Relaxed structures from a DFT study of the reaction OH* → O* + H* (ligand's decomposition on a metal; following H2O → OH* + H) on bare Rh(111)

They can include metastable forms and reference structures, such as a clean host or a free molecule. Learned potentials proposed many of the starting structures, and made any amorphous part.

A slab (HORh64, net moment 1.2 μB), relaxed in r2SCAN+rVV10 with the first 32 atoms held:
66
Lattice="10.7142 0 0 -5.3571 9.2788 0 0 0 22.5" pbc="T T F"
Rh 0 1.546 6
Rh 2.679 1.546 6
Rh 5.357 1.546 6
Rh 8.036 1.546 6
Rh -1.339 3.866 6
Rh 1.339 3.866 6
Rh 4.018 3.866 6
Rh 6.696 3.866 6
Rh -2.679 6.186 6
Rh 0 6.186 6
Rh 2.679 6.186 6
Rh 5.357 6.186 6
Rh -4.018 8.506 6
Rh -1.339 8.506 6
Rh 1.339 8.506 6
Rh 4.018 8.506 6
Rh 1.339 0.773 8.187
Rh 4.018 0.773 8.187
Rh 6.696 0.773 8.187
Rh 9.375 0.773 8.187
Rh 0 3.093 8.187
Rh 2.679 3.093 8.187
Rh 5.357 3.093 8.187
Rh 8.036 3.093 8.187
Rh -1.339 5.413 8.187
Rh 1.339 5.413 8.187
Rh 4.018 5.413 8.187
Rh 6.696 5.413 8.187
Rh -2.679 7.732 8.187
Rh 0 7.732 8.187
Rh 2.679 7.732 8.187
Rh 5.357 7.732 8.187
Rh 5.357 0 10.33
Rh 8.035 0 10.329
Rh 1.339 2.32 10.335
Rh 6.696 2.32 10.33
Rh 0 4.639 10.335
Rh 2.678 4.639 10.334
Rh 5.359 4.639 10.34
Rh 8.034 4.639 10.34
Rh -4.018 6.959 10.34
Rh -1.34 6.961 10.34
Rh 4.019 6.961 10.34
Rh -2.678 9.277 10.34
Rh 5.356 9.278 10.34
Rh 4.04 2.307 10.379
Rh 9.353 2.307 10.379
Rh 1.339 6.985 10.379
Rh 0.01 1.549 12.499
Rh 2.668 1.549 12.499
Rh 5.321 1.567 12.529
Rh 8.072 1.567 12.529
Rh -1.332 3.874 12.499
Rh 1.339 3.866 12.495
Rh 4.01 3.874 12.499
Rh 6.696 3.901 12.495
Rh -2.677 6.185 12.501
Rh -0.003 6.176 12.498
Rh 2.681 6.176 12.499
Rh 5.356 6.185 12.501
Rh -4.018 8.507 12.501
Rh -1.37 8.488 12.495
Rh 1.339 8.465 12.529
Rh 4.048 8.488 12.495
O 6.697 0.771 13.965
H 6.697 0.762 14.928

A slab (HORh64, net moment 0.9 μB), relaxed in r2SCAN+rVV10 with the first 32 atoms held:
66
Lattice="10.7142 0 0 -5.3571 9.2788 0 0 0 22.5" pbc="T T F"
Rh 0 1.546 6
Rh 2.679 1.546 6
Rh 5.357 1.546 6
Rh 8.036 1.546 6
Rh -1.339 3.866 6
Rh 1.339 3.866 6
Rh 4.018 3.866 6
Rh 6.696 3.866 6
Rh -2.679 6.186 6
Rh 0 6.186 6
Rh 2.679 6.186 6
Rh 5.357 6.186 6
Rh -4.018 8.506 6
Rh -1.339 8.506 6
Rh 1.339 8.506 6
Rh 4.018 8.506 6
Rh 1.339 0.773 8.187
Rh 4.018 0.773 8.187
Rh 6.696 0.773 8.187
Rh 9.375 0.773 8.187
Rh 0 3.093 8.187
Rh 2.679 3.093 8.187
Rh 5.357 3.093 8.187
Rh 8.036 3.093 8.187
Rh -1.339 5.413 8.187
Rh 1.339 5.413 8.187
Rh 4.018 5.413 8.187
Rh 6.696 5.413 8.187
Rh -2.679 7.732 8.187
Rh 0 7.732 8.187
Rh 2.679 7.732 8.187
Rh 5.357 7.732 8.187
Rh 0 0 10.339
Rh 5.356 0.001 10.327
Rh 8.034 0 10.339
Rh 1.34 2.319 10.333
Rh 4.021 2.317 10.344
Rh 9.366 2.324 10.334
Rh -0.008 4.645 10.334
Rh 2.679 4.639 10.339
Rh 5.354 4.638 10.342
Rh 8.029 4.643 10.344
Rh -4.018 6.962 10.342
Rh 1.338 6.961 10.339
Rh 4.019 6.958 10.34
Rh -2.675 9.277 10.344
Rh 6.674 2.31 10.376
Rh -1.342 6.983 10.377
Rh -0.01 1.552 12.495
Rh 2.631 1.574 12.469
Rh 8.05 1.552 12.496
Rh -1.341 3.867 12.497
Rh 1.33 3.872 12.495
Rh 4.011 3.878 12.501
Rh 6.691 3.865 12.502
Rh -2.681 6.192 12.502
Rh 0.003 6.171 12.496
Rh 2.683 6.178 12.498
Rh 5.359 6.185 12.502
Rh -4.032 8.505 12.502
Rh 1.381 8.481 12.484
Rh 4.027 8.505 12.498
Rh 5.368 1.532 12.56
Rh -1.322 8.503 12.559
O 4.697 0.382 14.176
H 3.981 0.796 14.678

A slab (HORh64, net moment 1.2 μB), relaxed in r2SCAN+rVV10 with the first 32 atoms held:
66
Lattice="10.7142 0 0 -5.3571 9.2788 0 0 0 22.5" pbc="T T F"
Rh 0 1.546 6
Rh 2.679 1.546 6
Rh 5.357 1.546 6
Rh 8.036 1.546 6
Rh -1.339 3.866 6
Rh 1.339 3.866 6
Rh 4.018 3.866 6
Rh 6.696 3.866 6
Rh -2.679 6.186 6
Rh 0 6.186 6
Rh 2.679 6.186 6
Rh 5.357 6.186 6
Rh -4.018 8.506 6
Rh -1.339 8.506 6
Rh 1.339 8.506 6
Rh 4.018 8.506 6
Rh 1.339 0.773 8.187
Rh 4.018 0.773 8.187
Rh 6.696 0.773 8.187
Rh 9.375 0.773 8.187
Rh 0 3.093 8.187
Rh 2.679 3.093 8.187
Rh 5.357 3.093 8.187
Rh 8.036 3.093 8.187
Rh -1.339 5.413 8.187
Rh 1.339 5.413 8.187
Rh 4.018 5.413 8.187
Rh 6.696 5.413 8.187
Rh -2.679 7.732 8.187
Rh 0 7.732 8.187
Rh 2.679 7.732 8.187
Rh 5.357 7.732 8.187
Rh 0 0.001 10.34
Rh 2.678 0.002 10.34
Rh 8.036 0.001 10.34
Rh 1.34 2.318 10.34
Rh 4.018 2.319 10.329
Rh 6.696 2.319 10.329
Rh 9.374 2.318 10.34
Rh 0 4.639 10.335
Rh 5.357 4.639 10.33
Rh -1.339 6.959 10.335
Rh 1.339 6.959 10.335
Rh 4.02 6.959 10.34
Rh 6.694 6.959 10.34
Rh 5.357 0.025 10.379
Rh 2.701 4.627 10.379
Rh 8.013 4.627 10.379
Rh 0 1.549 12.501
Rh 2.648 1.528 12.495
Rh 5.357 1.506 12.529
Rh 8.066 1.528 12.494
Rh -1.329 3.868 12.499
Rh 1.329 3.868 12.498
Rh 3.981 3.887 12.529
Rh 6.732 3.886 12.528
Rh -2.671 6.193 12.499
Rh 0 6.185 12.495
Rh 2.671 6.194 12.499
Rh 5.357 6.221 12.495
Rh -4.016 8.504 12.501
Rh -1.343 8.495 12.499
Rh 1.342 8.495 12.499
Rh 4.016 8.505 12.501
O 5.358 3.092 13.965
H 5.365 3.084 14.929

A slab (HORh64, net moment 0.5 μB), relaxed in r2SCAN+rVV10 with the first 32 atoms held:
66
Lattice="10.7142 0 0 -5.3571 9.2788 0 0 0 22.5" pbc="T T F"
Rh 0 1.546 6
Rh 2.679 1.546 6
Rh 5.357 1.546 6
Rh 8.036 1.546 6
Rh -1.339 3.866 6
Rh 1.339 3.866 6
Rh 4.018 3.866 6
Rh 6.696 3.866 6
Rh -2.679 6.186 6
Rh 0 6.186 6
Rh 2.679 6.186 6
Rh 5.357 6.186 6
Rh -4.018 8.506 6
Rh -1.339 8.506 6
Rh 1.339 8.506 6
Rh 4.018 8.506 6
Rh 1.339 0.773 8.187
Rh 4.018 0.773 8.187
Rh 6.696 0.773 8.187
Rh 9.375 0.773 8.187
Rh 0 3.093 8.187
Rh 2.679 3.093 8.187
Rh 5.357 3.093 8.187
Rh 8.036 3.093 8.187
Rh -1.339 5.413 8.187
Rh 1.339 5.413 8.187
Rh 4.018 5.413 8.187
Rh 6.696 5.413 8.187
Rh -2.679 7.732 8.187
Rh 0 7.732 8.187
Rh 2.679 7.732 8.187
Rh 5.357 7.732 8.187
Rh 2.677 0.001 10.343
Rh 5.358 0.005 10.338
Rh 8.036 0.002 10.349
Rh 1.34 2.321 10.336
Rh 9.371 2.319 10.337
Rh -0.001 4.635 10.342
Rh 2.687 4.639 10.349
Rh 5.358 4.638 10.309
Rh -1.342 6.958 10.332
Rh 1.342 6.959 10.332
Rh 6.691 6.951 10.35
Rh 5.355 9.277 10.338
Rh 4.025 2.327 10.352
Rh 6.691 2.325 10.356
Rh 8.025 4.639 10.35
Rh 4.021 6.952 10.351
Rh 0.002 1.545 12.498
Rh 2.674 1.549 12.499
Rh 5.33 1.513 12.514
Rh 8.063 1.564 12.525
Rh -1.344 3.863 12.498
Rh 1.341 3.861 12.498
Rh -2.64 6.207 12.491
Rh -0.003 6.181 12.493
Rh 2.641 6.205 12.489
Rh -4.023 8.503 12.5
Rh -1.353 8.499 12.497
Rh 1.339 8.474 12.522
Rh 4.033 8.498 12.503
Rh 3.981 3.848 12.573
Rh 6.729 3.863 12.577
Rh 5.356 6.225 12.578
H 6.709 0.757 13.486
O 5.351 4.642 13.754

A slab (HORh64, net moment 0.5 μB), relaxed in r2SCAN+rVV10 with the first 32 atoms held:
66
Lattice="10.7142 0 0 -5.3571 9.2788 0 0 0 22.5" pbc="T T F"
Rh 0 1.546 6
Rh 2.679 1.546 6
Rh 5.357 1.546 6
Rh 8.036 1.546 6
Rh -1.339 3.866 6
Rh 1.339 3.866 6
Rh 4.018 3.866 6
Rh 6.696 3.866 6
Rh -2.679 6.186 6
Rh 0 6.186 6
Rh 2.679 6.186 6
Rh 5.357 6.186 6
Rh -4.018 8.506 6
Rh -1.339 8.506 6
Rh 1.339 8.506 6
Rh 4.018 8.506 6
Rh 1.339 0.773 8.187
Rh 4.018 0.773 8.187
Rh 6.696 0.773 8.187
Rh 9.375 0.773 8.187
Rh 0 3.093 8.187
Rh 2.679 3.093 8.187
Rh 5.357 3.093 8.187
Rh 8.036 3.093 8.187
Rh -1.339 5.413 8.187
Rh 1.339 5.413 8.187
Rh 4.018 5.413 8.187
Rh 6.696 5.413 8.187
Rh -2.679 7.732 8.187
Rh 0 7.732 8.187
Rh 2.679 7.732 8.187
Rh 5.357 7.732 8.187
Rh 2.678 0.001 10.343
Rh 5.357 0.005 10.341
Rh 8.036 0.001 10.343
Rh 1.343 2.319 10.336
Rh 6.689 2.327 10.35
Rh 9.371 2.319 10.337
Rh 0 4.638 10.342
Rh 2.688 4.64 10.35
Rh 5.357 4.639 10.308
Rh -1.342 6.958 10.332
Rh 1.341 6.958 10.332
Rh -5.357 9.277 10.337
Rh 4.024 2.327 10.35
Rh 8.026 4.64 10.35
Rh 4.022 6.951 10.35
Rh 6.692 6.951 10.35
Rh 0 1.547 12.498
Rh 5.356 1.525 12.522
Rh 2.664 1.556 12.496
Rh 8.049 1.557 12.496
Rh -1.342 3.861 12.499
Rh 1.342 3.861 12.498
Rh -2.64 6.207 12.491
Rh 0 6.168 12.491
Rh 2.64 6.207 12.49
Rh -4.023 8.504 12.5
Rh -1.363 8.492 12.529
Rh 1.362 8.491 12.53
Rh 4.023 8.504 12.5
Rh 3.984 3.846 12.575
Rh 6.73 3.846 12.574
Rh 5.357 6.223 12.575
H 0.006 9.257 13.498
O 5.357 4.637 13.751

A slab (HORh64, net moment 0.5 μB), relaxed in r2SCAN+rVV10 with the first 32 atoms held:
66
Lattice="10.7142 0 0 -5.3571 9.2788 0 0 0 22.5" pbc="T T F"
Rh 0 1.546 6
Rh 2.679 1.546 6
Rh 5.357 1.546 6
Rh 8.036 1.546 6
Rh -1.339 3.866 6
Rh 1.339 3.866 6
Rh 4.018 3.866 6
Rh 6.696 3.866 6
Rh -2.679 6.186 6
Rh 0 6.186 6
Rh 2.679 6.186 6
Rh 5.357 6.186 6
Rh -4.018 8.506 6
Rh -1.339 8.506 6
Rh 1.339 8.506 6
Rh 4.018 8.506 6
Rh 1.339 0.773 8.187
Rh 4.018 0.773 8.187
Rh 6.696 0.773 8.187
Rh 9.375 0.773 8.187
Rh 0 3.093 8.187
Rh 2.679 3.093 8.187
Rh 5.357 3.093 8.187
Rh 8.036 3.093 8.187
Rh -1.339 5.413 8.187
Rh 1.339 5.413 8.187
Rh 4.018 5.413 8.187
Rh 6.696 5.413 8.187
Rh -2.679 7.732 8.187
Rh 0 7.732 8.187
Rh 2.679 7.732 8.187
Rh 5.357 7.732 8.187
Rh 2.676 0.001 10.342
Rh 5.357 0.004 10.33
Rh 8.037 0.002 10.341
Rh 1.341 2.321 10.337
Rh 9.373 2.321 10.335
Rh -0.004 4.635 10.342
Rh 2.686 4.64 10.348
Rh 5.359 4.637 10.31
Rh -1.344 6.956 10.332
Rh 1.341 6.959 10.332
Rh 4.021 6.951 10.35
Rh 6.692 6.95 10.349
Rh 5.357 9.277 10.336
Rh 4.025 2.329 10.352
Rh 6.694 2.326 10.358
Rh 8.024 4.636 10.354
Rh 0.001 1.546 12.498
Rh 2.676 1.549 12.5
Rh 5.334 1.491 12.525
Rh 8.066 1.533 12.529
Rh -1.336 3.868 12.497
Rh 1.339 3.861 12.498
Rh -2.64 6.206 12.491
Rh -0.004 6.183 12.494
Rh 2.637 6.208 12.49
Rh -4.022 8.503 12.499
Rh -1.342 8.507 12.494
Rh 1.338 8.493 12.49
Rh 4.021 8.507 12.5
Rh 3.975 3.853 12.575
Rh 6.712 3.88 12.62
Rh 5.355 6.229 12.573
H 6.709 2.236 13.493
O 5.298 4.691 13.776

A slab (HORh64, net moment 1 μB), relaxed in r2SCAN+rVV10 with the first 32 atoms held:
66
Lattice="10.7142 0 0 -5.3571 9.2788 0 0 0 22.5" pbc="T T F"
Rh 0 1.546 6
Rh 2.679 1.546 6
Rh 5.357 1.546 6
Rh 8.036 1.546 6
Rh -1.339 3.866 6
Rh 1.339 3.866 6
Rh 4.018 3.866 6
Rh 6.696 3.866 6
Rh -2.679 6.186 6
Rh 0 6.186 6
Rh 2.679 6.186 6
Rh 5.357 6.186 6
Rh -4.018 8.506 6
Rh -1.339 8.506 6
Rh 1.339 8.506 6
Rh 4.018 8.506 6
Rh 1.339 0.773 8.187
Rh 4.018 0.773 8.187
Rh 6.696 0.773 8.187
Rh 9.375 0.773 8.187
Rh 0 3.093 8.187
Rh 2.679 3.093 8.187
Rh 5.357 3.093 8.187
Rh 8.036 3.093 8.187
Rh -1.339 5.413 8.187
Rh 1.339 5.413 8.187
Rh 4.018 5.413 8.187
Rh 6.696 5.413 8.187
Rh -2.679 7.732 8.187
Rh 0 7.732 8.187
Rh 2.679 7.732 8.187
Rh 5.357 7.732 8.187
Rh -0.001 0.002 10.337
Rh 2.68 0.001 10.338
Rh 8.034 0.003 10.337
Rh 1.341 2.32 10.34
Rh 4.019 2.32 10.329
Rh 6.695 2.318 10.336
Rh 9.37 2.322 10.346
Rh -0.001 4.641 10.336
Rh 5.359 4.637 10.334
Rh -1.338 6.956 10.339
Rh 1.339 6.958 10.338
Rh 4.019 6.957 10.338
Rh 6.697 6.955 10.339
Rh 5.358 0.014 10.359
Rh 2.691 4.632 10.356
Rh 8.022 4.629 10.369
Rh 0.012 1.546 12.5
Rh 2.635 1.519 12.495
Rh 8.084 1.497 12.52
Rh -1.312 3.883 12.52
Rh 1.351 3.866 12.493
Rh -2.683 6.193 12.499
Rh 0.004 6.19 12.497
Rh 2.685 6.179 12.494
Rh 5.361 6.243 12.497
Rh -4.01 8.503 12.497
Rh -1.334 8.511 12.495
Rh 1.336 8.513 12.494
Rh 4.014 8.501 12.496
Rh 5.345 1.518 12.581
Rh 3.994 3.881 12.573
Rh 6.686 3.889 12.609
H 8.105 3.076 13.493
O 5.3 3.076 13.8
